Relaxed structures: amorphous SiO2/HfO2 with an oxide layer of 75% Sc and 25% Cs

Each slab has the added oxide between SiO2 below and HfO2 above. Learned potentials melted, quenched and relaxed it. DFT then relaxed only its middle, for up to 12 steps.

A slab (Cs2Hf24O106Sc6Si24), relaxed in r2SCAN:
162
Lattice="10.5 0 0 0 10.5 0 0 0 29" pbc="T T F"
O 4.816 9.271 5.141
O 5.303 1.534 5.267
O 2.946 6.941 5.364
O 7.318 10.379 5.352
O 1.127 8.597 5.455
O 5.71 4.229 5.568
Si 5.718 0.02 5.715
O 1.994 0.681 5.785
O 5.503 6.865 5.849
O 0.053 6.23 5.931
Si 4.252 7.87 5.857
Si 1.434 7.113 6.05
Si 5.011 2.874 6.149
O 3.381 3.003 6.115
O 7.854 5.862 6.067
O 9.991 10.393 6.058
O 0.699 2.908 6.225
O 8.59 2.023 6.342
Si 1.025 9.971 6.284
Si 8.499 0.38 6.364
Si 6.28 5.552 6.355
Si 2.096 2.129 6.54
Si 9.253 5.872 6.899
Si 9.8 2.844 7.072
O 5.594 0.103 7.338
O 3.852 8.416 7.324
O 9.397 4.352 7.438
O 5.571 2.79 7.694
O 1.685 7.072 7.669
O 1.512 9.627 7.814
O 8.112 10.235 7.807
O 6.005 5.307 7.957
O 2.183 1.842 8.145
O 9.069 6.907 8.163
Si 2.499 8.381 8.205
O 10.091 1.973 8.408
Si 6.66 10.375 8.52
Si 5.738 3.947 8.833
Si 0.993 1.774 9.229
O 6.999 1.13 9.526
O 4.317 4.236 9.602
O 6.344 9.193 9.572
Si 9.02 6.365 9.748
O 6.966 3.679 9.807
O 2.803 8.79 9.778
O 7.388 6.319 9.989
O 1.266 0.458 10.13
O 9.546 4.84 10.061
O 0.898 3.015 10.23
O 3.92 0.706 10.545
Si 7.328 2.303 10.56
Si 2.613 10.203 10.605
O 9.803 7.214 10.836
Si 10.12 3.658 10.976
Si 3.775 4.85 11.045
O 8.829 2.581 11.169
O 2.83 6.146 11.203
Si 6.532 8.978 11.195
Si 6.501 6.172 11.307
O 5.683 7.595 11.503
O 6.161 2.098 11.703
O 5.282 5.16 11.694
Si 4.972 0.973 11.796
O 3.036 3.639 11.816
O 7.968 8.89 11.846
O 5.7 10.071 12.038
O 2.435 9.86 12.234
O 0.324 4.053 12.409
O 7.441 6.065 12.603
Sc 2.173 7.369 12.702
Sc 9.044 7.425 12.656
Si 1.84 3.487 12.938
O 1.578 1.859 12.982
O 4.11 1.246 13.124
Si 2.591 0.662 13.365
O 0.348 7.729 13.492
Sc 5.586 6.789 13.751
O 3.625 6.975 13.89
Cs 7.991 3.412 14.062
O 2.352 4.179 14.274
O 8.898 6.25 14.788
O 2.493 0.194 14.854
O 6.516 7.907 14.952
O 5.646 5.475 15.225
Sc 3.34 5.543 15.461
O 1.709 6.587 15.574
Hf 10.398 7.401 15.569
Cs 5.466 10.465 15.882
O 0.008 1.767 16.073
Hf 7.34 6.473 16.086
O 0.798 9.092 16.172
Hf 1.483 0.523 16.609
O 8.638 8.181 16.558
O 8.068 4.262 16.992
Sc 2.106 7.789 17.291
Hf 9.197 2.64 17.373
O 3.524 6.296 17.445
O 8.052 0.909 17.511
O 0.216 6.807 17.639
O 3.163 9.504 17.55
O 2.875 1.588 17.697
O 6.933 6.444 18.062
Hf 8.889 9.452 18.056
O 0.177 10.469 18.198
O 0.26 2.838 18.601
O 5.738 2.604 18.81
O 6.98 9.463 18.796
Sc 7.123 4.411 18.967
O 3.472 4.051 19.158
Hf 3.799 2.205 19.308
O 8.243 2.766 19.268
Hf 7.012 1.093 19.389
Hf 3.57 6.029 19.442
O 2.142 7.889 19.363
O 8.998 8.075 19.527
Hf 3.466 9.403 19.474
Hf 10.43 6.543 19.57
O 4.864 7.993 19.594
Hf 0.182 1.284 19.698
Hf 6.841 7.544 19.682
O 5.035 0.381 20.001
O 8.759 5.486 20.02
O 8.882 0.338 20.092
O 2.027 0.459 20.099
O 5.555 5.549 20.076
O 1.648 5.553 20.136
O 0.054 1.604 21.72
O 3.554 1.608 21.713
O 7.049 1.605 21.715
O 0.051 6.854 21.724
O 3.556 6.858 21.721
O 7.051 6.855 21.724
O 0.054 4.327 21.915
O 3.548 4.332 21.916
O 7.05 4.33 21.915
O 0.051 9.579 21.91
O 3.55 9.583 21.919
O 7.052 9.577 21.914
Hf 1.8 0.195 22.2
Hf 5.303 0.192 22.201
Hf 8.801 0.193 22.201
Hf 1.801 5.443 22.208
Hf 5.3 5.445 22.209
Hf 8.803 5.444 22.206
Hf 0.052 2.858 23.302
Hf 3.551 2.855 23.301
Hf 7.049 2.857 23.299
Hf 0.052 8.111 23.303
Hf 3.551 8.108 23.305
Hf 7.052 8.106 23.306
O 1.809 1.562 23.674
O 5.303 1.562 23.673
O 8.794 1.565 23.671
O 1.799 4.002 23.734
O 5.297 4.002 23.729
O 8.803 4.004 23.726
O 1.807 6.815 23.677
O 5.301 6.812 23.683
O 8.803 6.814 23.679
O 1.797 9.255 23.728
O 5.303 9.252 23.727
O 8.802 9.256 23.727

A slab (Cs2Hf24O106Sc6Si24), relaxed in r2SCAN:
162
Lattice="10.5 0 0 0 10.5 0 0 0 29" pbc="T T F"
O 3.835 1.949 5.288
O 5.42 7.312 5.286
O 7.179 9.641 5.448
O 4.566 9.791 5.37
O 4.214 4.76 5.535
O 2.009 0.063 5.721
O 2.869 7.014 5.825
O 0.617 8.298 5.778
O 9.753 10.49 5.779
Si 3.579 0.453 5.931
O 0.619 5.64 5.914
Si 5.799 8.831 5.853
Si 4.319 6.324 6.03
O 7.817 1.751 6.137
Si 3.627 3.347 6.133
Si 8.202 0.136 6.26
O 2.006 3.444 6.311
Si 0.658 9.84 6.276
O 9.778 3.491 6.422
Si 1.352 7.005 6.374
Si 0.667 4.243 6.744
Si 8.435 2.931 7.122
O 5.976 8.555 7.446
O 3.978 0.544 7.509
O 4.425 3.103 7.529
O 7.401 4.099 7.645
O 4.625 6.351 7.633
O 0.725 9.852 7.885
O 8.092 10.269 7.854
O 1.272 7.04 8.007
O 0.771 4.534 8.342
Si 4.677 1.736 8.368
O 8.822 2.155 8.489
Si 5.634 7.336 8.459
O 6.238 1.427 8.692
Si 7.788 0.97 8.903
O 6.863 6.361 8.908
Si 7.124 4.786 9.081
Si 1.024 5.909 9.162
O 2.633 8.727 9.448
Si 1.292 9.655 9.371
O 3.854 1.868 9.743
O 5.799 4.108 9.734
O 5.112 8.069 9.806
O 1.655 0.565 10.041
O 10.235 6.413 10.032
O 8.366 4.597 10.11
O 2.239 5.727 10.225
O 0.19 8.94 10.306
O 8.001 0.446 10.402
Si 3.804 8.668 10.557
Si 2.99 1.049 10.847
Si 10.437 7.582 11.133
O 3.895 10.167 11.195
Si 5.395 4.087 11.302
O 8.823 2.614 11.661
Si 8.298 4.143 11.669
O 4.19 5.128 11.67
Si 8.39 1.063 11.836
Si 2.729 6.17 11.753
O 3.561 7.617 11.78
O 4.942 2.742 11.986
O 6.765 4.52 12.087
O 1.151 7.077 12.093
O 9.211 8.022 12.149
O 2.515 1.835 12.156
O 9.654 0.188 12.48
O 9.088 4.917 12.842
O 7.324 0.998 13.01
Sc 3.369 3.443 12.971
O 2.431 5.45 13.24
Si 9.593 9.221 13.212
Cs 6.432 7.058 13.512
O 0.458 8.79 13.983
Cs 4.793 0.201 14.153
Sc 1.188 6.81 14.294
Si 9.111 4.688 14.498
O 8.632 9.375 14.516
Sc 8.55 1.2 14.623
O 4.158 3.005 14.684
O 9.588 3.135 14.764
O 10.204 5.803 14.919
O 7.699 4.903 15.269
O 10.309 0.706 15.626
O 7.228 1.032 15.925
Sc 0.642 2.547 16.038
Hf 10.291 9.295 16.004
O 1.406 7.912 16.133
O 2.011 4.077 16.295
O 2.346 1.431 16.614
Hf 3.731 3.025 16.554
Sc 7.042 4.778 17.188
O 8.843 9.024 17.404
O 5.022 1.679 17.637
O 5.864 6.634 17.574
O 4.929 4.285 17.659
Hf 7.007 1.11 17.83
O 0.101 2.929 17.874
O 8.285 6.178 17.923
O 0.707 9.763 17.882
O 7.68 3.011 18.033
O 0.437 6.221 18.028
O 6.197 9.668 18.006
Hf 1.744 7.785 18.146
Hf 7.297 7.944 18.232
Sc 1.546 4.542 18.266
Hf 2.099 0.792 18.53
O 3.173 9.321 18.452
O 2.846 2.979 18.72
O 2.969 6.236 18.684
O 8.631 0.827 19.145
Hf 4.851 6.038 19.189
Hf 9.789 9.688 19.431
Hf 4.697 2.66 19.459
Hf 9.385 2.838 19.485
Hf 9.579 6.111 19.541
Hf 4.812 9.827 19.491
O 8.537 8.024 19.811
O 0.618 0.885 19.918
O 3.531 0.892 19.88
O 6.016 1.038 19.922
O 8.502 4.509 19.937
O 5.7 7.882 19.857
O 0.681 8.046 19.892
O 0.518 4.434 19.982
O 5.66 4.413 20.011
O 4.68 2.707 21.597
O 9.934 2.691 21.598
O 4.683 6.197 21.597
O 9.938 6.194 21.599
O 4.682 9.695 21.59
O 9.931 9.7 21.593
O 1.959 2.701 21.796
O 7.208 2.701 21.791
O 1.961 6.198 21.793
O 7.213 6.195 21.786
O 1.958 9.7 21.785
O 7.205 9.696 21.796
Hf 0.843 0.949 22.079
Hf 6.096 0.949 22.078
Hf 0.846 4.449 22.084
Hf 6.092 4.449 22.082
Hf 0.846 7.95 22.076
Hf 6.095 7.944 22.078
Hf 3.429 2.701 23.183
Hf 8.68 2.696 23.18
Hf 3.431 6.2 23.182
Hf 8.679 6.195 23.18
Hf 3.429 9.699 23.173
Hf 8.682 9.696 23.178
O 4.722 0.951 23.545
O 4.723 7.949 23.549
O 9.973 7.951 23.546
O 2.282 0.947 23.604
O 7.533 0.95 23.606
O 9.973 0.944 23.552
O 7.531 4.449 23.608
O 9.972 4.445 23.554
O 2.282 4.452 23.613
O 4.723 4.452 23.556
O 7.533 7.942 23.606
O 2.282 7.953 23.603

A slab (Cs2Hf24O106Sc6Si24), relaxed in r2SCAN:
162
Lattice="10.5 0 0 0 10.5 0 0 0 29" pbc="T T F"
O 3.696 0.195 5.147
O 1.957 2.213 5.185
O 0.95 10.071 5.234
O 6.264 9.827 5.348
O 7.103 7.134 5.521
O 8.821 9.131 5.53
Si 2.177 0.62 5.607
O 6.562 4.452 5.615
O 9.173 5.46 5.611
O 1.336 4.87 5.701
O 0.394 7.495 5.862
Si 5.102 0.3 6.004
O 3.919 3.954 5.96
Si 7.304 8.705 5.975
Si 10.387 9.056 6.018
O 5.554 1.892 6.123
Si 2.313 3.588 6.051
Si 7.601 5.665 6.058
Si 0.138 5.901 6.212
Si 5.445 3.518 6.418
O 2.238 0.575 7.216
O 4.855 10.169 7.488
O 2.057 3.175 7.599
O 6.982 8.707 7.589
O 10.259 9.547 7.561
O 7.612 5.646 7.68
O 0.058 5.784 7.826
O 5.776 3.847 8.008
Si 1.889 1.726 8.283
O 4.657 7.613 8.393
Si 5.565 8.991 8.354
O 0.335 1.472 8.68
Si 6.919 4.729 8.812
Si 10.296 10.442 8.889
O 1.806 7.084 9.199
Si 0.602 5.93 9.313
O 2.97 1.639 9.437
Si 3.425 7.295 9.501
O 8.163 3.927 9.597
O 5.846 9.553 9.838
O 8.92 10.489 9.765
O 1.393 4.623 9.913
O 0.93 9.805 9.916
O 6.844 5.765 10.128
O 3.756 5.831 10.223
O 9.75 6.083 10.238
O 3.497 8.676 10.364
Si 8.385 5.21 10.67
Si 2.638 4.812 10.928
Si 3.15 1.717 11.02
Si 4.704 9.608 10.982
O 4.369 0.678 11.321
O 3.281 3.338 11.348
Si 8.706 10.442 11.397
Si 1.137 10.09 11.509
O 1.869 1.055 11.754
O 8.241 1.383 12.035
O 7.881 9.23 12.021
O 10.174 10.272 12.136
O 2.128 5.624 12.233
O 8.385 5.025 12.259
O 5.122 8.821 12.299
O 1.845 8.954 12.39
Cs 5.326 5.204 12.832
Hf 1.622 7.2 13.332
Si 8.035 1.469 13.656
O 6.421 1.515 13.834
O 10.211 7.534 13.81
Si 4.931 8.829 13.895
Sc 8.489 8.771 13.886
O 3.651 7.818 14.201
Sc 8.606 4.694 14.286
O 8.663 2.754 14.419
O 4.477 10.31 14.384
O 8.646 0.218 14.521
O 6.358 8.336 14.497
Si 5.446 0.971 15.023
Cs 1.511 0.696 15.059
O 1.701 6.382 15.137
O 6.91 5.158 15.187
O 4.557 2.225 15.444
O 9.774 5.157 15.816
O 8.632 8.23 15.883
O 1.886 3.49 16.049
Sc 10.314 7.124 15.99
O 6.408 0.217 16.123
O 4.403 5.532 16.097
Hf 3.193 7.24 16.178
Si 6.004 5.32 16.499
O 1.491 8.459 16.621
Sc 6.812 8.606 16.567
O 4.649 8.599 16.699
Sc 8.146 1.168 16.802
Hf 3.629 3.375 16.851
Sc 0.264 3.875 17.045
O 9.93 2.051 17.428
O 5.886 3.974 17.405
O 6.518 6.569 17.427
O 3.307 1.692 17.79
O 10.319 6.954 18.061
O 6.739 1.775 18.241
O 3.131 7.188 18.253
O 8.474 10.499 18.267
O 2.963 4.385 18.523
Hf 1.192 8.466 18.631
Hf 4.505 8.814 18.696
O 6.606 8.764 18.709
O 0.094 4.191 19.005
O 2.766 9.739 19.092
O 0.218 10.033 19.189
Hf 6.508 3.494 19.33
Hf 10.183 1.387 19.368
O 7.963 4.972 19.383
Hf 6.767 6.682 19.536
Hf 7.007 0.323 19.59
Hf 3.324 1.178 19.633
O 5.318 5.115 19.707
Hf 3.386 5.8 19.718
Hf 9.946 5.866 19.698
O 5.043 10.48 19.667
O 1.472 1.95 20.134
O 8.343 1.999 20.183
O 4.968 2.428 20.208
O 1.395 7.014 20.156
O 8.507 7.367 20.22
O 4.86 7.456 20.171
O 10.202 0.85 21.816
O 3.199 0.85 21.815
O 6.703 0.85 21.815
O 3.206 6.101 21.815
O 6.708 6.1 21.812
O 10.203 6.099 21.814
O 3.207 3.378 22.015
O 6.709 3.379 22.012
O 10.206 3.378 22.013
O 3.206 8.629 22.009
O 6.705 8.628 22.007
O 10.206 8.628 22.01
Hf 1.455 2.266 22.301
Hf 4.958 2.268 22.3
Hf 8.456 2.265 22.301
Hf 1.456 7.517 22.297
Hf 4.955 7.516 22.295
Hf 8.456 7.516 22.294
Hf 3.207 4.852 23.402
Hf 6.709 4.855 23.4
Hf 10.206 4.852 23.401
Hf 3.204 10.104 23.4
Hf 6.704 10.101 23.399
Hf 10.204 10.102 23.4
O 1.453 0.898 23.774
O 4.953 0.899 23.771
O 8.454 0.899 23.776
O 1.455 3.706 23.829
O 4.96 3.708 23.826
O 8.457 3.709 23.826
O 1.457 6.147 23.77
O 4.958 6.148 23.769
O 8.456 6.151 23.773
O 1.455 8.957 23.822
O 4.956 8.956 23.823
O 8.453 8.958 23.819

A slab (Cs2Hf24O106Sc6Si24), relaxed in r2SCAN:
162
Lattice="10.5 0 0 0 10.5 0 0 0 29" pbc="T T F"
O 8.274 3.358 5.243
O 6.327 1.685 5.324
O 5.627 4.313 5.558
O 10.084 5.055 5.652
O 4.597 10.316 5.684
O 1.891 0.118 5.783
Si 6.782 3.162 5.815
O 0.167 2.249 5.957
Si 9.652 3.538 6.099
O 1.067 7.062 6.105
O 9.02 7.674 6.124
O 9.786 10.264 6.084
O 7.184 9.766 6.187
Si 5.993 0.391 6.252
O 3.271 8.268 6.324
O 3.303 5.57 6.399
Si 3.222 9.884 6.405
Si 0.534 0.724 6.487
Si 10.114 6.482 6.463
Si 8.67 9.215 6.615
Si 4.653 4.762 6.824
Si 2.508 6.942 6.817
O 6.888 3.154 7.443
O 4.352 3.371 7.661
O 9.363 3.619 7.682
O 5.704 0.952 7.776
O 5.41 5.811 7.79
O 3.261 10.345 7.957
O 0.81 0.624 8.116
O 9.987 6.098 8.055
Si 5.638 2.513 8.249
O 8.748 9.251 8.236
O 2.224 7.022 8.409
Si 9.175 4.836 8.721
O 6.569 7.898 8.734
Si 2.168 0.381 9.006
O 7.698 5.417 8.985
Si 6.348 6.304 8.99
Si 7.686 8.931 9.431
O 5.562 2.797 9.816
O 2.432 1.711 9.858
O 6.958 10.326 9.878
Si 2.29 6.721 9.954
O 9.936 4.359 10.05
O 2.057 9.693 10.128
O 2.093 5.119 10.267
O 3.61 7.556 10.407
O 5.811 6.066 10.491
O 4.487 10.117 10.733
O 1.098 7.337 10.838
O 8.373 8.41 10.845
Si 0.738 4.536 10.995
Si 3.295 9.058 10.981
Si 5.989 10.472 11.179
Si 5.181 2.756 11.396
Si 2.222 1.95 11.468
O 1.089 3.107 11.616
O 6.021 1.448 11.853
O 3.655 2.612 11.87
O 5.702 4.071 12.141
Si 5.904 5.703 12.068
O 0.169 5.417 12.245
O 6.521 9.451 12.28
O 1.754 0.776 12.408
Si 0.83 6.902 12.398
Si 8.127 9.06 12.373
Cs 8.64 2.904 12.517
O 3.148 8.801 12.584
O 9.018 10.393 12.718
O 7.284 5.931 12.834
O 4.712 6.496 12.822
O 0.002 8.094 12.964
O 2.174 6.545 13.26
Sc 0.467 9.979 13.344
Si 3.537 7.431 13.451
O 8.065 8.363 13.828
Hf 7.951 6.537 14.681
Cs 2.836 3.707 14.905
O 3.854 7.802 14.951
Sc 8.348 10.396 15.033
O 6.907 1.528 15.074
O 10.381 9.678 15.117
O 8.683 4.72 15.197
O 9.453 1.674 15.27
O 9.653 6.959 15.68
O 6.527 9.617 15.818
Sc 8.042 2.983 15.876
O 1.693 1.221 16.139
O 6.609 6.733 16.104
Sc 5.176 8.276 16.34
Hf 5.925 0.874 16.718
Sc 10.16 8.575 16.818
O 4.315 2.155 17.029
Hf 9.983 5.39 16.977
Hf 10.411 1.378 17.069
O 9.06 10.314 17.111
O 9.549 3.217 17.278
O 1.271 4.594 17.307
O 4.36 9.934 17.305
O 6.867 2.659 17.532
Hf 2.77 0.779 17.721
O 1.433 9.583 17.919
O 0.376 7.012 17.951
O 8.38 8.151 18.01
Sc 7.093 6.69 18.122
O 8.428 5.209 18.249
O 5.2 7.63 18.43
O 6.637 0.222 18.481
O 1.491 2.11 18.552
O 5.387 5.061 18.577
Hf 5.103 2.971 18.872
O 9.217 1.302 19.047
Hf 8.525 3.166 19.128
Hf 1.575 4.066 19.181
Hf 8.44 9.845 19.213
O 4.187 1.103 19.338
O 2.472 6.171 19.306
Hf 1.411 8.082 19.295
Hf 5.061 9.731 19.42
Hf 4.35 6.2 19.758
O 3.474 3.786 19.874
O 10.261 3.809 19.939
O 10.187 8.855 19.945
O 6.717 3.189 20.015
O 3.34 8.63 19.95
O 6.794 8.834 20.044
O 1.494 4.939 21.594
O 4.996 4.943 21.595
O 8.487 4.944 21.596
O 1.494 10.188 21.589
O 4.995 10.192 21.591
O 8.486 10.192 21.59
O 1.497 2.413 21.785
O 4.999 2.415 21.79
O 8.497 2.416 21.788
O 1.497 7.662 21.787
O 4.997 7.664 21.791
O 8.495 7.665 21.788
Hf 3.247 3.528 22.076
Hf 6.747 3.533 22.079
Hf 10.247 3.528 22.076
Hf 3.248 8.777 22.073
Hf 6.746 8.782 22.076
Hf 10.247 8.777 22.072
Hf 1.497 0.941 23.172
Hf 4.998 0.942 23.176
Hf 8.496 0.943 23.175
Hf 1.497 6.191 23.177
Hf 4.998 6.193 23.18
Hf 8.495 6.194 23.18
O 3.247 4.897 23.55
O 10.245 4.898 23.547
O 3.246 10.147 23.545
O 10.244 10.147 23.542
O 3.246 2.088 23.602
O 6.748 2.09 23.603
O 10.248 2.088 23.601
O 6.744 4.899 23.558
O 3.246 7.34 23.604
O 6.748 7.341 23.605
O 10.248 7.34 23.602
O 6.745 10.148 23.552

A slab (Cs2Hf24O106Sc6Si24), relaxed in r2SCAN:
162
Lattice="10.5 0 0 0 10.5 0 0 0 29" pbc="T T F"
O 10.432 10.447 5.002
O 2.629 0.649 5.103
O 0.204 5.222 5.1
O 7.85 9.579 5.125
O 2.8 4.302 5.22
O 0.784 2.546 5.28
O 5.471 4.987 5.332
O 8.093 5.905 5.291
O 6.049 7.687 5.484
O 9.876 7.841 5.453
O 5.212 10.276 5.499
Si 1.084 0.961 5.583
Si 1.238 4.073 5.681
Si 9.383 9.387 5.695
O 4.524 2.376 5.815
Si 6.55 6.152 5.798
Si 9.622 6.257 5.8
Si 4.257 4.004 5.915
Si 6.425 9.243 5.883
Si 4.026 0.804 5.971
O 1.032 0.646 7.171
O 1.184 4.244 7.293
O 9.28 9.691 7.3
O 6.723 6.075 7.392
O 9.85 6.064 7.419
O 3.598 0.367 7.505
O 4.113 4.438 7.472
O 6.734 9.429 7.485
Si 8.024 10.09 8.249
Si 2.177 0.593 8.293
O 7.815 1.216 8.339
Si 0.467 5.274 8.313
O 5.628 2.714 8.618
O 7.802 4.039 8.623
Si 4.707 4.014 8.89
Si 7.168 5.526 8.873
Si 7.211 2.547 9.015
O 2.129 1.989 9.066
O 1.491 6.243 9.074
O 10.303 4.305 9.445
O 2.006 9.949 9.404
O 5.66 5.211 9.536
O 7.794 9.502 9.732
O 5.312 8.111 9.892
O 3.549 3.853 9.962
O 7.891 6.43 10.065
Si 2.631 2.628 10.444
O 7.452 2.259 10.55
Si 6.393 9.111 10.491
Si 1.776 6.436 10.68
Si 0.08 4.096 11.029
O 1.578 7.964 11.003
Si 1.864 9.52 10.963
O 3.26 6.075 11.099
Sc 5.064 6.573 11.137
O 5.724 10.432 11.188
O 3.615 1.72 11.317
O 1.337 3.077 11.291
O 0.672 5.543 11.51
Si 8.243 7.159 11.611
O 0.561 10.176 11.655
O 9.289 3.611 11.844
O 9.61 7.986 11.764
O 6.983 8.252 11.783
O 3.24 9.763 11.798
Si 4.342 0.437 11.986
Si 7.741 2.956 11.977
O 6.614 4.072 12.195
Si 10.205 9.227 12.721
O 8.094 6.171 12.827
O 7.777 1.743 13.029
O 5.106 6.563 13.163
O 8.87 10.001 13.199
O 4.917 0.802 13.417
Sc 6.768 10.287 13.452
Sc 6.578 5.251 13.808
O 0.667 8.872 13.976
O 0.675 1.175 14.389
O 5.291 8.97 14.428
Hf 9.209 1.194 14.546
Cs 3.177 3.066 14.466
Cs 10.346 5.614 14.472
Si 4.931 7.407 14.587
O 5.987 3.846 14.998
O 8.815 3.004 15.219
O 3.484 7.057 15.23
O 7.268 0.243 15.277
O 6.13 6.66 15.435
Hf 1.175 10.157 15.636
O 9.68 10.256 15.953
Sc 5.182 10.438 16.121
O 3.128 0.41 16.219
Hf 7.19 3.224 16.333
O 5.819 1.683 16.857
O 7.866 5.159 16.97
O 0.654 6.105 17.049
Hf 2.583 6.703 17.001
O 1.502 8.532 17.03
O 6.337 8.961 17.079
O 0.972 1.13 17.304
Hf 6.948 7 17.316
O 8.712 7.931 17.284
Hf 8.13 9.996 17.312
O 8.322 1.555 17.649
O 2.919 4.813 17.678
O 4.394 7.18 18.011
Hf 2.838 1.207 18.206
O 6.27 3.849 18.222
O 4.572 10.494 18.349
O 9.755 3.541 18.405
Hf 10.471 7.832 18.416
Sc 0.819 4.803 18.613
O 9.774 9.887 18.641
Hf 10.143 1.519 18.706
Hf 6.18 1.756 18.925
Sc 4.477 4.53 18.933
O 4.189 2.585 19.023
Hf 8.153 4.551 19.038
O 1.841 6.834 19.141
Hf 3.977 8.777 19.089
O 1.57 2.721 19.184
O 9.665 6.122 19.187
O 2.245 10.039 19.244
O 7.111 10.402 19.225
O 7.063 6.448 19.286
O 7.605 2.733 19.991
O 5.379 8.55 20.526
O 0.279 1.153 20.779
O 0.547 4.758 20.843
O 5.504 5.062 20.752
O 0.388 8.283 20.821
O 5.706 1.373 20.949
O 2.894 8.339 20.892
O 2.912 1.221 21.037
O 2.972 4.877 20.951
Hf 2.071 3.085 21.179
O 8.166 4.577 21.241
Hf 1.865 6.539 21.198
Hf 6.898 10.034 21.185
Hf 1.783 10.035 21.262
Hf 7.107 6.404 21.368
O 8.142 8.429 21.412
O 8.217 0.945 21.837
Hf 7.019 2.882 22.327
Hf 4.381 8.312 22.306
Hf 9.745 4.763 22.425
Hf 4.501 5.013 22.46
Hf 9.804 8.104 22.463
Hf 4.433 1.126 22.559
Hf 9.978 1.426 22.558
O 3.658 3.09 22.629
O 0.742 3.089 22.705
O 5.73 6.842 22.742
O 0.551 6.515 22.767
O 3.238 6.63 22.796
O 5.677 9.849 22.755
O 8.611 6.455 22.886
O 0.15 10 22.911
O 3.127 9.972 22.868
O 6.19 4.368 23.247
O 8.829 3.035 23.267
O 5.959 1.816 23.567

A slab (Cs2Hf24O106Sc6Si24), relaxed in r2SCAN:
162
Lattice="10.5 0 0 0 10.5 0 0 0 29" pbc="T T F"
O 8.019 7.15 5.203
O 6.321 9.27 5.308
O 5.318 6.712 5.455
O 4.869 4.063 5.596
O 8.17 0.663 5.658
O 5.598 1.404 5.83
Si 6.573 7.713 5.781
O 0.346 6.641 5.85
O 3.066 2.214 6.008
Si 6.651 0.181 6.095
O 2.818 5.676 6.101
O 0.367 1.914 6.246
Si 4.449 5.534 6.195
Si 9.285 6.987 6.241
Si 4.62 2.615 6.328
O 8.524 3.012 6.427
Si 9.27 1.555 6.523
O 1.88 10.378 6.573
Si 1.857 1.486 6.805
Si 1.638 6.504 6.852
O 9.398 8.479 6.894
O 8.886 5.684 7.124
O 2.342 7.92 7.172
O 6.735 7.722 7.401
Si 8.494 4.187 7.54
O 6.513 10.289 7.693
O 9.37 0.597 7.846
O 4.791 5.529 7.791
Si 1.972 9.331 7.807
O 4.869 2.918 7.929
Si 9.541 9.507 8.15
O 7.057 4.287 8.24
O 1.124 5.967 8.318
O 2.27 1.735 8.393
Si 6.81 8.898 8.511
O 9.59 3.572 8.568
Si 5.484 4.293 8.585
O 0.569 9.319 8.643
O 3.149 9.835 8.799
O 8.327 9.05 9.13
Si 3.021 0.799 9.501
O 5.79 8.581 9.668
Si 1.395 5.776 9.89
O 4.404 1.421 10.04
Si 9.239 4.228 10.096
O 5.366 3.903 10.19
O 2.46 4.638 10.287
O 8.069 5.373 10.312
O 10.496 5.216 10.561
O 1.754 7.141 10.678
O 2.153 0.55 10.8
O 9.001 2.925 11.017
Si 4.872 2.584 11.074
Si 5.612 8.389 11.253
O 0.999 2.739 11.407
O 4.015 8.37 11.421
Si 7.894 6.355 11.648
Si 2.155 3.83 11.707
O 6.385 7.007 11.685
O 9.007 7.557 11.785
Si 2.552 7.917 11.882
O 10.29 0.591 11.988
O 3.612 3.128 11.983
O 6.239 9.649 12.022
O 5.919 1.853 12.108
Si 10.077 2.258 12.053
Si 1.416 0.256 12.173
O 1.541 9.133 12.327
Sc 10.336 5.94 12.787
O 1.54 4.757 12.857
O 8.39 5.409 12.869
Si 6.341 0.481 12.984
O 2.735 7.058 13.205
Sc 9.102 9.072 13.251
O 7.925 0.445 13.388
O 1.932 1.018 13.474
O 9.756 2.736 13.536
O 0.038 7.401 14.034
O 5.415 0.29 14.278
O 8.097 8.395 14.812
Sc 9.04 1.475 14.882
Cs 3.689 3.893 14.898
Hf 1.902 7.705 14.911
O 10.177 10.077 14.859
O 2.766 9.414 15.283
Sc 1.636 0.616 15.377
Cs 7.229 5.56 15.582
O 3.116 6.587 15.913
Sc 4.551 10.227 15.951
O 0.118 1.726 16.221
O 7.59 1.819 16.169
Hf 9.322 8.796 16.237
O 3.327 1.344 16.265
O 0.543 7.717 16.586
O 4.816 8.592 17.319
O 9.184 5.036 17.724
O 5.166 5.572 17.729
O 8.862 10.3 17.706
Hf 3.732 6.862 17.756
O 8.742 7.71 17.846
O 1.638 10.448 17.838
O 5.33 0.556 17.878
Hf 7.226 1.434 18.035
O 1.856 5.738 18.057
Hf 0.041 1.278 18.159
Hf 10.438 6.522 18.176
Sc 3.273 1.478 18.269
O 1.421 2.6 18.671
O 6.718 3.233 18.696
O 8.994 2.293 18.9
O 3.811 3.219 19.053
Hf 5.202 9.416 19.244
O 3.358 8.2 19.321
Hf 8.612 4.196 19.389
Hf 5.344 4.529 19.395
Hf 2.031 4.326 19.471
O 0.117 8.055 19.538
O 6.774 8.26 19.511
Hf 8.55 9.079 19.457
Hf 1.706 9.333 19.535
O 7.138 0.22 19.813
O 0.047 0.161 19.941
O 3.482 0.212 19.889
O 0.035 5.185 19.9
O 7.111 5.419 19.98
O 3.607 5.587 19.956
O 1.802 4.263 21.569
O 5.297 4.265 21.572
O 8.807 4.267 21.572
O 1.797 9.514 21.564
O 5.307 9.515 21.565
O 8.802 9.517 21.564
O 1.806 1.542 21.752
O 5.3 1.543 21.758
O 8.803 1.542 21.758
O 1.803 6.789 21.762
O 5.302 6.791 21.76
O 8.8 6.792 21.76
Hf 0.054 0.423 22.045
Hf 3.552 0.425 22.043
Hf 7.052 0.426 22.046
Hf 0.051 5.673 22.054
Hf 3.552 5.672 22.055
Hf 7.051 5.675 22.051
Hf 1.802 8.258 23.149
Hf 5.303 8.26 23.148
Hf 8.802 8.262 23.149
Hf 1.804 3.007 23.15
Hf 5.301 3.008 23.153
Hf 8.805 3.008 23.151
O 0.056 4.301 23.529
O 3.548 4.298 23.528
O 7.052 4.301 23.523
O 3.55 9.549 23.511
O 0.051 9.553 23.519
O 7.054 9.555 23.52
O 0.056 1.858 23.571
O 3.552 1.855 23.578
O 7.052 1.861 23.574
O 0.05 7.111 23.577
O 3.554 7.109 23.58
O 7.05 7.112 23.578
